Relaxed structures from a DFT study of one Nb atom on free-standing monolayer 1H-TaS2 with one S vacancy in the upper face

They can include metastable forms and reference structures, such as a clean host or a free molecule. Learned potentials proposed many of the starting structures, and made any amorphous part.

A slab (NbS31Ta16, net moment 2 μB), relaxed in rev-vdW-DF2:
48
Lattice="13.3021 0 0 -6.6511 11.52 0 0 0 17" pbc="T T F"
S 13.259 0.024 6.631
S 9.944 0.019 6.799
S 11.606 2.899 6.799
S 1.682 2.951 6.808
S -4.967 8.629 6.844
S 4.935 8.586 6.808
S -3.308 11.506 6.845
S 6.645 0.01 6.892
S 4.977 2.894 6.921
S 8.295 2.889 6.871
S -0.003 5.777 6.887
S 3.339 5.751 6.937
S 6.631 5.761 6.918
S 9.966 5.758 6.89
S -1.672 8.644 6.885
S 1.645 8.632 6.889
Ta 1.575 0.924 8.232
Ta 6.639 9.691 8.23
Ta 11.642 0.959 8.288
Ta 5.003 0.963 8.446
Ta 8.329 0.984 8.439
Ta -0.028 3.785 8.382
Ta 9.961 3.814 8.438
Ta 8.318 6.699 8.443
Ta -3.318 9.596 8.439
Ta 3.357 9.651 8.381
Ta 3.281 3.804 8.476
Ta 6.694 3.816 8.485
Ta -1.668 6.731 8.452
Ta 1.646 6.727 8.471
Ta 4.996 6.774 8.476
Ta -0.015 9.598 8.453
S 10.066 0.017 9.947
S 11.668 2.795 9.947
S 3.272 0.045 10.026
S 6.664 0.011 10.007
S 1.565 2.744 9.96
S 4.974 2.879 10.024
S 8.331 2.868 10.039
S -0.008 5.711 9.992
S 9.973 5.742 10.006
S 3.333 5.755 10.029
S 6.644 5.773 10.024
S -1.695 8.657 10.025
S 1.701 8.668 9.991
S 8.249 8.659 10.023
S 5.058 8.793 9.958
Nb -5.674 10.95 10.369

A slab (NbS31Ta16, net moment 2 μB), relaxed in rev-vdW-DF2:
48
Lattice="13.3021 0 0 -6.6511 11.52 0 0 0 17" pbc="T T F"
S 0.015 0.01 6.629
S 3.333 0.008 6.807
S 1.673 2.88 6.805
S 11.598 2.945 6.808
S 8.34 8.575 6.814
S 3.274 11.495 6.846
S 4.973 2.883 6.875
S 8.296 2.891 6.918
S 3.318 5.747 6.892
S 9.942 5.741 6.937
S -0.013 5.769 6.894
S 6.638 5.754 6.929
S -1.661 8.624 6.889
S 1.65 8.629 6.888
S 4.952 8.619 6.852
S -0.024 11.517 6.888
Ta 11.699 0.914 8.224
Ta 6.648 9.689 8.244
Ta 1.632 0.935 8.296
Ta 4.96 0.978 8.442
Ta 8.269 0.962 8.441
Ta 0.014 3.777 8.384
Ta 3.309 3.809 8.448
Ta -3.377 9.63 8.384
Ta 3.308 9.581 8.443
Ta 6.587 3.803 8.488
Ta 9.999 3.79 8.476
Ta -1.67 6.718 8.47
Ta 1.667 6.722 8.458
Ta 4.954 6.699 8.456
Ta 8.292 6.756 8.48
Ta 0 9.595 8.453
S 3.218 0.004 9.947
S 9.997 0.04 10.017
S 11.716 2.728 9.958
S 1.609 2.778 9.955
S 4.942 2.861 10.044
S 8.304 2.872 10.024
S -0.014 5.701 9.99
S 3.305 5.73 10.022
S 9.951 5.742 10.032
S 6.631 5.763 10.026
S 1.673 8.647 10.028
S -1.714 8.66 9.992
S 5.041 8.663 10.035
S 8.229 8.774 9.962
S -0.036 11.519 10.009
Nb 5.643 10.97 10.37

A slab (NbS31Ta16, net moment 2 μB), relaxed in rev-vdW-DF2:
48
Lattice="13.3021 0 0 -6.6511 11.52 0 0 0 17" pbc="T T F"
Nb -0.014 1.563 6.556
S 1.755 3.036 7.016
S 11.534 3.045 7.022
S -0.004 5.81 7.115
S -3.369 11.512 7.102
S 3.367 11.518 7.103
S 6.651 0.029 7.168
S 5.02 2.881 7.18
S 8.279 2.878 7.18
S 3.366 5.787 7.192
S 6.651 5.754 7.164
S 9.932 5.787 7.19
S -1.694 8.648 7.179
S 4.993 8.594 7.232
S 8.308 8.588 7.231
S 1.691 8.651 7.186
S 6.651 11.288 7.996
Ta 4.939 0.948 8.717
Ta 8.356 0.949 8.719
Ta 1.842 1.165 8.72
Ta 11.459 1.167 8.724
Ta -0.003 3.933 8.66
Ta 3.372 3.853 8.738
Ta 9.917 3.859 8.742
Ta -1.666 6.696 8.732
Ta 1.657 6.688 8.732
Ta -0.013 9.609 8.714
Ta 3.331 9.635 8.748
Ta 6.651 3.899 8.756
Ta 5.048 6.657 8.794
Ta 8.256 6.656 8.796
Ta -3.328 9.633 8.751
Ta 6.658 9.184 8.953
S 6.651 0.027 10.262
S -1.643 2.932 10.294
S 1.632 2.928 10.294
S 4.987 2.856 10.292
S 8.31 2.854 10.297
S 3.31 5.749 10.315
S -3.312 5.752 10.32
S -0.005 5.751 10.29
S -1.653 8.639 10.284
S 1.653 8.642 10.274
S -3.386 11.51 10.319
S 3.384 11.511 10.318
S 6.65 5.713 10.403
S -4.881 8.601 10.444
S 4.88 8.601 10.436

A slab (NbS31Ta16, net moment 2 μB), relaxed in rev-vdW-DF2:
48
Lattice="13.3021 0 0 -6.6511 11.52 0 0 0 17" pbc="T T F"
Nb 5.287 10.748 6.557
S 9.776 0.004 7.022
S 4.893 8.48 7.016
S 11.657 2.84 7.102
S 1.612 8.615 7.114
S -5.01 8.679 7.101
S 3.362 0.028 7.231
S 6.6 0.022 7.188
S 1.7 2.895 7.231
S 4.988 2.88 7.163
S 8.292 2.907 7.178
S -0.001 5.726 7.185
S 3.317 5.708 7.191
S 6.661 5.729 7.179
S 9.946 5.742 7.166
S -1.69 8.66 7.177
S 0.195 0.112 7.998
Ta 8.261 0.999 8.741
Ta 11.364 1.008 8.724
Ta -0.033 3.814 8.747
Ta 10.002 3.806 8.717
Ta -1.684 6.724 8.712
Ta 1.683 6.737 8.731
Ta 4.995 6.669 8.737
Ta 8.295 6.764 8.715
Ta 6.557 9.338 8.721
Ta 0.013 9.613 8.731
Ta 3.238 9.552 8.66
Ta 5.01 1.039 8.795
Ta 3.406 3.816 8.793
Ta 6.595 3.808 8.754
Ta -3.362 9.582 8.75
Ta 2.021 1.159 8.954
S -1.632 2.831 10.317
S 8.329 2.893 10.295
S 9.947 5.743 10.261
S -0.013 5.764 10.272
S 3.322 5.775 10.314
S 6.666 5.77 10.291
S -1.662 8.628 10.283
S 1.661 8.645 10.29
S 4.925 8.638 10.294
S -5.015 8.693 10.318
S 0.008 11.509 10.319
S 3.284 11.474 10.294
S 5.024 2.901 10.402
S 1.638 2.99 10.436
S -3.242 11.443 10.443

A slab (NbS31Ta16, net moment 2 μB), relaxed in rev-vdW-DF2:
48
Lattice="13.3021 0 0 -6.6511 11.52 0 0 0 17" pbc="T T F"
S -1.692 3.085 6.784
S 1.695 3.092 6.768
S -3.224 11.397 6.844
S 3.224 11.403 6.848
S 6.653 0.011 7.025
S 5.027 2.885 7.006
S 8.281 2.883 7
S 6.653 5.746 7.005
S -0.001 5.82 6.965
S 3.366 5.803 7.025
S 9.943 5.796 7.027
S -1.655 8.623 7.013
S 1.655 8.629 7.023
S 4.984 8.591 7.03
S 8.325 8.585 7.034
S 6.655 11.41 7.731
Ta 1.932 1.226 8.155
Ta 11.377 1.216 8.171
Ta 8.342 0.969 8.55
Ta 0.004 3.9 8.464
Ta 3.37 3.86 8.536
Ta 9.929 3.856 8.541
Ta 4.957 0.965 8.552
Ta 6.661 3.875 8.601
Ta -1.659 6.697 8.576
Ta 1.659 6.691 8.575
Ta 5.04 6.666 8.625
Ta 8.268 6.658 8.627
Ta -3.306 9.598 8.561
Ta -0.017 9.595 8.577
Ta 3.32 9.595 8.556
Ta 6.659 9.253 8.697
S 3.125 0.026 10.038
S 10.165 0.019 10.038
Nb 0.016 1.014 10.044
S 6.655 0.017 10.114
S -1.605 2.849 10.082
S 8.33 2.849 10.133
S 1.616 2.858 10.077
S 4.976 2.855 10.126
S -3.309 5.733 10.148
S 0 5.712 10.119
S 3.318 5.737 10.146
S -1.673 8.639 10.142
S 1.676 8.643 10.127
S 6.652 5.718 10.224
S -4.924 8.633 10.232
S 4.93 8.636 10.231

A slab (NbS31Ta16, net moment 2 μB), relaxed in rev-vdW-DF2:
48
Lattice="13.3021 0 0 -6.6511 11.52 0 0 0 17" pbc="T T F"
S 8.274 3.222 6.603
S -1.62 3.175 6.692
S -0.178 11.34 6.796
S 1.646 2.916 6.949
S 4.911 2.905 6.957
S -3.325 5.922 6.959
S 0.07 5.855 7.041
S 6.602 5.854 7
S -6.499 11.31 7.016
S -3.313 11.514 6.991
S 3.3 5.784 7.098
S -1.655 8.637 7.057
S -5.001 8.667 7.099
S 4.982 8.627 7.195
S 1.784 8.683 7.205
S 3.233 11.484 7.492
Ta 7.932 1.317 7.883
Nb 11.862 1.236 8.005
Ta 9.971 3.939 8.36
Ta 1.733 1.033 8.487
Ta 4.99 1 8.524
Ta -0.021 3.891 8.521
Ta 6.587 3.881 8.471
Ta 3.291 3.789 8.599
Ta -1.652 6.719 8.604
Ta 8.283 6.703 8.593
Ta -3.308 9.62 8.621
Ta 0.002 9.587 8.616
Ta 1.66 6.696 8.701
Ta 4.992 6.656 8.679
Ta 6.657 9.478 8.759
Ta 3.465 9.491 8.929
Ta 9.845 0.974 9.787
S 6.971 0.091 9.944
S 8.319 2.869 9.916
S 11.502 2.813 9.978
S 5.335 11.201 10.046
S 3.315 0.036 10.125
S 1.579 2.821 10.126
S 5.008 2.872 10.101
S 9.967 5.693 10.088
S -0.033 5.708 10.189
S 3.304 5.672 10.214
S 6.693 5.667 10.162
S -4.947 8.616 10.236
S -1.644 8.64 10.186
S 1.652 8.675 10.293
S 5.054 8.364 10.397

A slab (NbS31Ta16, net moment 2 μB), relaxed in rev-vdW-DF2:
48
Lattice="13.3021 0 0 -6.6511 11.52 0 0 0 17" pbc="T T F"
S 8.305 3.141 6.193
S -1.645 3.256 6.169
S -0.121 11.393 6.305
S 4.991 2.949 6.422
S 1.733 3.008 6.356
S -3.301 11.502 6.389
S 6.635 5.828 6.504
S -3.315 5.89 6.461
S 0.106 5.891 6.517
S -4.952 8.596 6.522
S -1.635 8.634 6.511
S 3.382 5.842 6.586
S 1.826 8.733 6.774
S 4.917 8.686 6.759
S 6.792 11.266 7
S 3.344 11.453 7.216
Ta 8.024 1.242 7.527
Nb 11.894 1.4 7.491
Ta 1.854 1.159 7.907
Ta 10.004 3.954 7.904
Ta 4.955 1.021 7.954
Ta 0.084 3.93 7.987
Ta 6.65 3.888 7.99
Ta 3.352 3.826 8.053
Ta -1.624 6.713 8.078
Ta 8.314 6.682 8.106
Ta -3.296 9.617 8.059
Ta -0.024 9.591 8.09
Ta 1.729 6.696 8.192
Ta 5.059 6.691 8.189
Ta 6.76 9.228 8.224
Ta 3.408 9.498 8.648
S 6.752 0.091 9.428
Ta 10.006 1.072 9.456
S -1.61 2.816 9.499
S 8.377 2.85 9.5
S 3.307 0.048 9.562
S 1.661 2.883 9.604
S 5.037 2.871 9.571
S -3.281 5.693 9.61
S -1.659 8.647 9.647
S 0.005 5.73 9.663
S 3.377 5.696 9.708
S 6.723 5.656 9.684
S -4.824 8.609 9.758
S 1.514 8.591 9.833
S 5.202 8.463 9.94
S 3.509 10.788 10.831

A slab (NbS31Ta16, net moment 2 μB), relaxed in rev-vdW-DF2:
48
Lattice="13.3021 0 0 -6.6511 11.52 0 0 0 17" pbc="T T F"
S 8.322 3.138 6.138
S -1.543 3.095 6.262
S -0.163 11.392 6.286
S 4.958 2.945 6.402
S -3.297 5.875 6.435
S 1.7 2.926 6.46
S 0.095 5.851 6.525
S 6.64 5.862 6.484
S -1.664 8.647 6.53
S -3.405 11.506 6.506
S 3.375 5.845 6.576
S -5.008 8.73 6.607
S 1.825 8.721 6.766
S 4.979 8.785 6.817
S 3.314 11.423 7.194
Ta 8.011 1.249 7.469
Nb 11.942 1.22 7.671
Ta 6.637 3.89 7.94
Ta 10.045 3.907 7.863
Ta 4.982 1.038 7.963
Ta 0.071 3.906 8.03
Ta 1.868 1.158 8.137
Ta 3.374 3.838 8.066
Ta -1.635 6.71 8.07
Ta 8.328 6.693 8.074
Ta -3.296 9.624 8.137
Ta -0.02 9.58 8.086
Ta 1.723 6.684 8.185
Ta 5.049 6.711 8.174
Ta 6.759 9.278 8.39
Ta 3.39 9.485 8.659
S -6.569 11.495 9.179
S 6.802 0.084 9.408
S 8.38 2.857 9.427
Ta 9.964 1.03 9.45
S 11.636 2.828 9.527
S 5.075 2.89 9.568
S 6.737 5.652 9.636
S 10.014 5.661 9.57
S 3.439 0.038 9.666
S 1.723 2.969 9.696
S -0.002 5.726 9.668
S 3.387 5.707 9.702
S -1.626 8.622 9.664
S -4.801 8.516 9.818
S 1.505 8.563 9.831
S 5.154 8.41 9.984
S 3.451 10.771 10.862

A slab (NbS31Ta16, net moment 2 μB), relaxed in rev-vdW-DF2:
48
Lattice="13.3021 0 0 -6.6511 11.52 0 0 0 17" pbc="T T F"
S 6.638 5.718 6.772
S 9.983 5.731 6.836
S -4.941 8.634 6.761
S -1.69 8.642 6.845
S 4.921 8.64 6.769
S 6.633 0.013 6.881
S 10.121 0.009 6.948
Nb 0.07 1.006 6.947
S -1.596 2.828 6.884
S 8.315 2.849 6.851
S 1.623 2.874 6.933
S 4.964 2.857 6.87
S -0.006 5.711 6.871
S 3.307 5.74 6.856
S 1.662 8.645 6.866
S 3.092 0.031 6.961
Ta 6.65 9.259 8.306
Ta 4.94 0.971 8.443
Ta 8.323 0.974 8.441
Ta 9.93 3.847 8.434
Ta 6.649 3.869 8.391
Ta -1.671 6.698 8.408
Ta 1.644 6.697 8.422
Ta 5.03 6.67 8.374
Ta 8.258 6.658 8.361
Ta -3.322 9.595 8.429
Ta -0.035 9.588 8.415
Ta 3.307 9.59 8.442
Ta -0.009 3.898 8.525
Ta 3.369 3.864 8.472
Ta 11.376 1.2 8.781
Ta 1.934 1.237 8.864
S 6.65 11.416 9.273
S 6.639 0.007 9.966
S 5.025 2.884 9.997
S 8.279 2.889 9.986
S 6.648 5.745 9.986
S -0.019 5.817 10.024
S 3.353 5.81 9.975
S 9.935 5.785 9.952
S -1.673 8.618 9.977
S 1.638 8.633 9.975
S 4.974 8.593 9.97
S 8.316 8.581 9.96
S 3.214 11.411 10.131
S -1.708 3.064 10.184
S 1.677 3.108 10.239
S -3.23 11.39 10.157

A slab (NbS31Ta16, net moment 2 μB), relaxed in rev-vdW-DF2:
48
Lattice="13.3021 0 0 -6.6511 11.52 0 0 0 17" pbc="T T F"
S 8.079 2.75 6.192
S 3.005 11.31 6.169
S -3.279 5.922 6.305
S 6.588 5.717 6.422
S 4.909 8.508 6.357
S -4.965 8.621 6.39
S 4.918 2.854 6.505
S 1.599 8.476 6.518
S -1.647 8.612 6.512
S -0.111 11.439 6.461
S -3.272 11.503 6.522
S 3.279 5.663 6.586
S 1.584 2.912 6.758
S -0.002 5.566 6.774
S -6.364 11.518 6.999
S -1.598 2.891 7.215
Nb 11.382 0.513 7.491
Ta 9.583 3.943 7.526
Ta 8.226 0.872 7.904
Ta 6.57 9.328 7.908
Ta 6.605 3.81 7.991
Ta 8.241 6.711 7.955
Ta 3.286 9.476 7.988
Ta 5.018 0.973 8.106
Ta -1.671 6.739 8.091
Ta 5.01 6.696 8.053
Ta -3.329 9.559 8.06
Ta 0.022 9.563 8.079
Ta 2.036 1.044 8.223
Ta 3.382 3.787 8.189
Ta 1.713 6.668 8.193
Ta 0.126 3.813 8.647
S 9.945 5.62 9.428
Ta 10.722 2.312 9.455
S 8.368 2.834 9.5
S 3.404 11.5 9.499
S 6.68 5.715 9.571
S -1.67 8.626 9.647
S 4.981 8.633 9.606
S 8.26 8.625 9.562
S 0.077 11.509 9.61
S 5.111 2.863 9.684
S 3.403 5.74 9.709
S 1.688 8.644 9.664
S -0.036 5.906 9.833
S -3.22 11.387 9.758
S 1.919 2.776 9.939
S -0.941 3.079 10.831

A slab (NbS31Ta16, net moment 2 μB), relaxed in rev-vdW-DF2:
48
Lattice="13.3021 0 0 -6.6511 11.52 0 0 0 17" pbc="T T F"
S 2.856 11.21 6.118
S 8.232 2.815 6.299
S -3.304 5.932 6.428
S 5.088 8.976 6.528
S -0.18 11.438 6.532
S 4.981 2.872 6.633
S 6.609 5.794 6.551
S 1.523 8.407 6.563
S -1.737 8.64 6.633
S 3.316 5.68 6.652
S -5.04 8.786 6.693
S 3.232 0.003 6.775
S -0.066 5.523 6.83
S 1.603 2.804 6.932
S 11.767 2.61 7.12
Nb 11.468 0.106 7.307
Ta 9.762 3.935 7.711
Ta 8.26 0.866 7.887
Ta 3.176 9.369 8.046
Ta 6.737 3.823 8.088
Ta 8.275 6.727 8.095
Ta 4.994 6.777 8.136
Ta 5.039 0.985 8.216
Ta 1.681 6.617 8.243
Ta -1.684 6.745 8.197
Ta -0.044 9.549 8.152
Ta 3.412 3.817 8.281
Ta -3.343 9.587 8.291
Ta 6.62 9.476 8.389
Ta 1.967 1.032 8.563
Ta 0.108 3.799 8.674
S 13.129 0.216 9.222
Ta 11.02 2.032 9.393
S 3.328 11.383 9.361
S 8.622 2.741 9.579
S 9.942 5.641 9.562
S 0.124 11.512 9.646
S 6.672 5.73 9.652
S 1.624 8.586 9.739
S 5.187 2.901 9.761
S 3.428 5.773 9.769
S -1.638 8.611 9.791
S 4.894 8.586 9.789
S 8.342 8.574 9.847
S -0.025 5.889 9.895
S -3.128 11.466 9.975
S 1.924 2.929 10.077
S -1.013 3.167 10.882

A slab (NbS31Ta16, net moment 2 μB), relaxed in rev-vdW-DF2:
48
Lattice="13.3021 0 0 -6.6511 11.52 0 0 0 17" pbc="T T F"
S -1.014 3.168 6.118
S 1.924 2.928 6.923
S -3.129 11.466 7.026
S -0.025 5.889 7.106
S 5.187 2.901 7.239
S 3.428 5.773 7.231
S -1.638 8.611 7.21
S 4.894 8.587 7.211
S 8.342 8.574 7.153
S 6.672 5.73 7.348
S 1.624 8.586 7.261
S 8.622 2.742 7.421
S 9.942 5.641 7.439
S 0.123 11.513 7.354
Ta 11.02 2.031 7.606
S 3.328 11.383 7.639
S 13.128 0.216 7.776
Ta 0.108 3.799 8.325
Ta 1.966 1.032 8.438
Ta 6.621 9.477 8.612
Ta 3.412 3.818 8.719
Ta -3.344 9.587 8.71
Ta 5.039 0.985 8.784
Ta 1.681 6.617 8.758
Ta -1.684 6.745 8.804
Ta -0.044 9.549 8.849
Ta 6.736 3.823 8.913
Ta 8.275 6.727 8.905
Ta 4.995 6.778 8.864
Ta 3.176 9.369 8.954
Ta 8.26 0.866 9.113
Ta 9.762 3.934 9.289
Nb 11.467 0.107 9.693
S 11.768 2.61 9.879
S 1.603 2.804 10.068
S 3.232 0.004 10.225
S -0.065 5.523 10.17
S 3.316 5.681 10.348
S -5.039 8.786 10.308
S 4.98 2.873 10.367
S 6.609 5.795 10.449
S 1.523 8.407 10.438
S -1.737 8.64 10.367
S 5.089 8.977 10.472
S -0.18 11.438 10.468
S -3.304 5.931 10.573
S 8.232 2.815 10.702
S 2.855 11.211 10.882

A slab (NbS31Ta16, net moment 2 μB), relaxed in rev-vdW-DF2:
48
Lattice="13.3021 0 0 -6.6511 11.52 0 0 0 17" pbc="T T F"
S -0.95 3.148 6.138
S 1.945 2.85 7.015
S -0.012 5.935 7.168
S -3.126 11.419 7.181
S 3.401 5.732 7.297
S 4.941 8.542 7.3
S 8.338 8.52 7.332
S -1.629 8.617 7.334
S 1.691 8.66 7.33
S 6.755 0.018 7.429
S 5.124 2.86 7.364
S 6.686 5.678 7.43
S 10.021 0.031 7.469
Ta 10.74 2.38 7.547
S 8.365 2.835 7.574
S 9.98 5.586 7.591
S -6.588 11.458 7.813
Ta 0.131 3.842 8.342
Ta 1.993 1.027 8.608
Ta 3.362 3.791 8.824
Ta 1.724 6.687 8.813
Ta 5.017 0.96 8.925
Ta -1.655 6.748 8.912
Ta 5.014 6.678 8.931
Ta 6.584 9.321 8.859
Ta -3.331 9.563 8.861
Ta 0.024 9.581 8.928
Ta 8.243 6.685 9.035
Ta 3.306 9.507 8.967
Ta 8.291 0.868 9.136
Ta 6.6 3.828 9.06
Nb 11.57 0.571 9.323
Ta 9.573 3.958 9.533
S -1.586 2.94 9.806
S 1.532 2.814 10.183
S 0.011 5.58 10.233
S 3.277 5.674 10.422
S -3.415 11.491 10.391
S 4.893 2.837 10.515
S 1.633 8.514 10.472
S -1.669 8.638 10.468
S 4.967 8.584 10.537
S -5.016 8.716 10.491
S 6.579 5.754 10.597
S -0.085 11.438 10.563
S -3.296 5.966 10.713
S 3.204 11.311 10.734
S 8.093 2.743 10.862

A slab (NbS31Ta16, net moment 2 μB), relaxed in rev-vdW-DF2:
48
Lattice="13.3021 0 0 -6.6511 11.52 0 0 0 17" pbc="T T F"
S -1.067 3.244 6.166
S 9.425 0.541 6.321
S 1.86 2.804 7.056
S 0.061 5.975 7.224
S -0.101 11.393 7.222
S -3.259 11.461 7.167
S 5.066 2.877 7.267
S -1.653 8.613 7.317
S 8.302 8.57 7.344
S 3.421 5.752 7.357
Ta 10.898 2.098 7.524
S 8.614 3.083 7.461
S 6.712 5.724 7.46
S -3.279 5.71 7.606
S 5.054 8.476 7.564
S 1.948 8.822 7.611
Nb 4.025 10.618 7.69
S 12.832 0.24 8.219
Ta 0.162 3.873 8.405
Ta 1.798 0.899 8.645
Ta 8.127 0.936 8.651
Ta 5.005 0.965 8.819
Ta 3.342 3.792 8.817
Ta 6.651 3.723 8.933
Ta 1.738 6.624 8.937
Ta 6.777 9.485 8.93
Ta -3.339 9.624 8.857
Ta -0.028 9.551 8.908
Ta 8.313 6.743 9.047
Ta -1.612 6.819 8.969
Ta 5.022 6.527 9.076
Ta 9.703 4.037 9.504
S 11.659 2.747 9.733
Ta 3.372 8.977 9.719
S 3.299 11.385 9.893
S 1.519 2.756 10.188
S -0.012 5.528 10.304
S 3.267 0.035 10.366
S 4.941 2.802 10.443
S 0.008 11.48 10.382
S 3.286 5.563 10.541
S -4.922 8.728 10.54
S -1.687 8.706 10.499
S 8.203 2.647 10.625
S 6.729 5.601 10.584
S -3.249 5.983 10.758
S 1.365 8.436 10.75
S 5.341 8.47 10.834

A slab (NbS31Ta16, net moment 2 μB), relaxed in rev-vdW-DF2:
48
Lattice="13.3021 0 0 -6.6511 11.52 0 0 0 17" pbc="T T F"
Nb -5.291 10.728 6.554
S 3.503 0.015 7.038
S 8.383 8.469 7.037
S 1.622 2.853 7.117
S -1.637 8.618 7.13
S 4.984 8.678 7.117
S 6.678 0.032 7.204
S 9.917 0.032 7.24
S 4.99 2.91 7.196
S 8.289 2.887 7.186
S 11.576 2.905 7.24
S -0.026 5.736 7.199
S 3.335 5.747 7.181
S 6.619 5.732 7.196
S 9.956 5.71 7.204
S 1.664 8.665 7.2
S 13.09 0.116 7.96
Ta 1.905 1.014 8.732
Ta 3.274 3.809 8.732
Ta -1.716 6.735 8.746
Ta 1.659 6.716 8.729
Ta 4.983 6.769 8.732
Ta 6.718 9.353 8.732
Ta -3.266 9.559 8.675
Ta -0.046 9.628 8.746
Ta 5.011 0.995 8.758
Ta 8.277 1.049 8.81
Ta 0.007 3.818 8.76
Ta 6.669 3.822 8.775
Ta 9.875 3.817 8.809
Ta 8.287 6.673 8.757
Ta 3.343 9.593 8.761
Ta 11.279 1.161 8.948
S 6.618 -0.001 10.336
S 1.609 2.835 10.329
S 4.948 2.894 10.313
S 3.333 5.749 10.279
S -0.016 5.772 10.289
S 6.612 5.776 10.313
S 9.955 5.779 10.335
S -4.954 8.643 10.307
S -1.687 8.646 10.303
S 1.638 8.638 10.289
S 4.994 8.698 10.33
S -3.318 11.478 10.309
S 8.257 2.906 10.414
S -1.663 2.987 10.445
S 3.227 11.456 10.446

A slab (NbS31Ta16, net moment 2 μB), relaxed in rev-vdW-DF2:
48
Lattice="13.3021 0 0 -6.6511 11.52 0 0 0 17" pbc="T T F"
S 1.579 3.205 6.582
S 8.376 3.198 6.583
S -3.24 11.312 6.586
S -0.169 11.295 6.559
S 4.991 2.974 6.736
S -3.321 5.878 6.907
S -0.041 5.861 6.914
S 3.308 5.861 6.904
S 6.639 5.858 6.911
S -1.692 8.581 6.897
S 1.766 8.683 7.073
S 8.157 8.683 7.086
S 4.969 8.693 7.189
S -6.591 11.429 7.427
S 3.218 11.438 7.385
S 11.643 2.304 7.551
Ta 7.901 1.222 7.719
Ta 1.996 1.252 7.767
Ta 4.953 1.017 8.223
Ta 3.332 3.861 8.347
Ta 6.655 3.873 8.363
Ta -3.326 9.581 8.435
Ta -0.057 9.576 8.423
Ta -0.085 4.039 8.47
Ta 10.029 4.071 8.465
Ta -1.678 6.733 8.547
Ta 1.677 6.702 8.539
Ta 8.269 6.697 8.545
Ta 4.959 6.652 8.569
Ta 3.372 9.458 8.877
Ta 6.558 9.471 8.891
Ta 10.261 1.207 9.349
Nb -0.272 1.182 9.432
S 3.199 0.096 9.748
S 6.723 0.093 9.722
S 1.572 2.75 9.819
S 8.394 2.699 9.788
S 4.976 2.834 9.875
S 3.265 5.623 10.061
S 6.671 5.628 10.071
S 0.007 5.791 10.114
S 9.932 5.795 10.124
S -1.682 8.716 10.051
S -4.926 8.685 10.197
S 1.548 8.686 10.187
S -1.686 3.088 10.352
S 4.967 8.203 10.362
S 4.882 10.992 10.441

A slab (NbS31Ta16, net moment 2 μB), relaxed in rev-vdW-DF2:
48
Lattice="13.3021 0 0 -6.6511 11.52 0 0 0 17" pbc="T T F"
S 8.07 2.664 6.582
S -3.214 6.015 6.558
S 4.666 8.546 6.582
S -4.765 8.666 6.586
S 6.571 5.707 6.737
S 4.898 2.838 6.91
S 3.231 5.721 6.904
S 1.556 8.62 6.914
S -1.625 8.691 6.897
S -0.098 11.453 6.907
S 3.211 0.11 7.086
S 0.015 5.645 7.073
S 1.607 2.866 7.188
S -1.645 3.009 7.384
S -6.542 11.51 7.427
S 10.477 0.281 7.55
Ta 9.545 4.062 7.718
Ta 6.566 9.162 7.767
Ta 8.248 6.718 8.223
Ta 4.973 6.701 8.347
Ta 6.626 3.816 8.362
Ta -1.67 6.778 8.422
Ta -3.307 9.606 8.435
Ta 8.141 0.796 8.466
Ta 4.987 1.006 8.544
Ta 1.686 6.712 8.539
Ta -0.018 9.603 8.547
Ta 3.111 9.57 8.469
Ta 3.37 3.895 8.569
Ta 1.729 1.101 8.89
Ta 0.146 3.867 8.877
Ta 10.738 2.027 9.349
Nb 5.492 11.161 9.431
S 9.933 5.647 9.722
S 8.168 8.697 9.747
S 8.512 2.898 9.788
S 5.057 8.781 9.819
S 6.685 5.79 9.874
S 6.599 0.017 10.124
S 5.113 2.925 10.071
S 3.415 5.876 10.061
S -1.737 8.614 10.05
S 1.64 8.614 10.114
S -0.096 5.833 10.186
S -3.332 11.439 10.197
S -0.427 1.792 10.442
S 2.031 3.113 10.362
S 3.134 11.432 10.351

A slab (NbS31Ta16, net moment 2 μB), relaxed in rev-vdW-DF2:
48
Lattice="13.3021 0 0 -6.6511 11.52 0 0 0 17" pbc="T T F"
S 8.09 2.736 6.138
S -3.301 5.959 6.287
S 3.196 11.302 6.263
S 6.575 5.747 6.404
S -0.09 11.431 6.436
S 4.889 2.831 6.485
S 1.628 8.506 6.526
S -1.673 8.631 6.531
S 4.962 8.575 6.461
S -5.021 8.709 6.507
S 3.272 5.667 6.577
S -3.418 11.484 6.608
S 1.528 2.808 6.818
S 0.006 5.573 6.768
S -1.589 2.931 7.194
Ta 9.57 3.95 7.468
Nb 11.562 0.56 7.674
Ta 8.285 0.86 7.864
Ta 6.596 3.82 7.941
Ta 8.239 6.679 7.964
Ta 3.301 9.498 8.031
Ta 5.013 0.954 8.075
Ta -1.66 6.741 8.088
Ta 5.009 6.671 8.068
Ta 6.577 9.316 8.138
Ta -3.337 9.556 8.138
Ta 0.019 9.574 8.07
Ta 3.358 3.784 8.175
Ta 1.721 6.679 8.186
Ta 1.99 1.02 8.391
Ta 0.127 3.835 8.659
S -6.593 11.454 9.182
S 8.362 2.828 9.427
S 9.975 5.579 9.409
S 10.016 0.022 9.53
Ta 10.736 2.37 9.451
S 6.75 0.01 9.571
S 5.119 2.853 9.637
S 6.682 5.672 9.569
S 3.397 5.725 9.703
S 4.937 8.536 9.698
S 8.332 8.515 9.666
S -1.633 8.611 9.665
S 1.686 8.652 9.668
S -0.016 5.929 9.832
S -3.13 11.412 9.819
S 1.94 2.843 9.985
S -0.956 3.139 10.862
